Relaxed point defects in Mo5C2 (C2/c)

Each is one defect in a periodic cell, named by the atoms that it adds and removes. Nearby atoms may have rearranged, and its site needn't be the most stable one. Unless it was free, the lattice is the bulk crystal's, which may come from another functional.

One interstitial Fe atom (C20FeMo50, net moment 0.9 μB), relaxed in r2SCAN with the lattice free:
71
Lattice="-7.9596 2.6169 5.4273 6.5508 7.8443 -0.0082 -5.103 7.8094 -5.3277" pbc="T T T"
Mo -5.349 7.665 -4.242
C -0.813 11.71 -4.191
C -3.653 9.129 -3.754
Mo -1.651 9.951 -3.474
Mo -1.617 15.197 -3.46
Mo -4.16 11.18 -3.034
Fe -5.531 9.395 -2.875
Mo 2.104 13.431 -2.942
Mo -0.636 7.344 -2.298
Mo -0.618 12.556 -2.284
Mo -7.571 9.939 -2.177
Mo -3.416 8.284 -1.837
Mo 3.123 10.9 -1.843
Mo -3.427 13.603 -1.787
C -1.514 3.894 -1.525
C -1.507 9.121 -1.544
C -8.082 11.801 -1.463
C -1.488 14.34 -1.532
Mo 0.358 4.812 -1.308
Mo 0.379 10.022 -1.305
Mo -6.168 12.649 -1.29
Mo -6.174 7.385 -1.218
C -4.282 6.506 -1.058
C 2.276 9.132 -1.098
C -4.268 11.798 -1.053
C -4.276 16.945 -1.053
Mo -2.369 5.692 -0.79
Mo 4.204 8.31 -0.811
Mo -2.345 10.914 -0.764
Mo -8.936 8.257 -0.707
Mo -8.919 13.531 -0.73
Mo 1.387 7.388 -0.36
Mo -5.163 4.73 -0.309
Mo -5.138 10.011 -0.307
Mo -5.201 15.205 -0.285
Mo -7.896 15.993 0.317
Mo -1.426 3.13 0.428
Mo -1.375 8.32 0.38
Mo -1.347 13.53 0.411
Mo -7.903 10.937 0.455
Mo 2.431 4.839 0.773
Mo 2.434 10.001 0.834
Mo -4.158 7.36 0.86
Mo -10.646 9.99 0.88
Mo -4.14 12.573 0.885
C -2.244 6.538 1.122
C -2.053 1.275 1.159
C -8.756 9.138 1.207
C -2.228 11.769 1.177
Mo -0.322 5.709 1.336
Mo -0.336 10.88 1.347
Mo -6.88 8.236 1.369
Mo -6.863 13.461 1.421
C -5.02 3.933 1.617
C 1.575 6.597 1.585
C -5.014 9.166 1.595
C -4.962 14.355 1.625
Mo -3.109 4.771 1.901
Mo -3.101 9.983 1.879
Mo -9.613 7.352 1.971
Mo 0.692 8.342 2.339
Mo -5.893 5.718 2.372
Mo -5.863 10.942 2.384
Mo -2.057 7.358 3.041
Mo -2.067 12.58 3.125
Mo -4.9 8.326 3.527
Mo -4.953 3.15 3.581
C -2.977 9.123 3.779
Mo -1.058 9.997 3.954
C -5.734 6.526 4.308
Mo -6.585 4.727 5.051
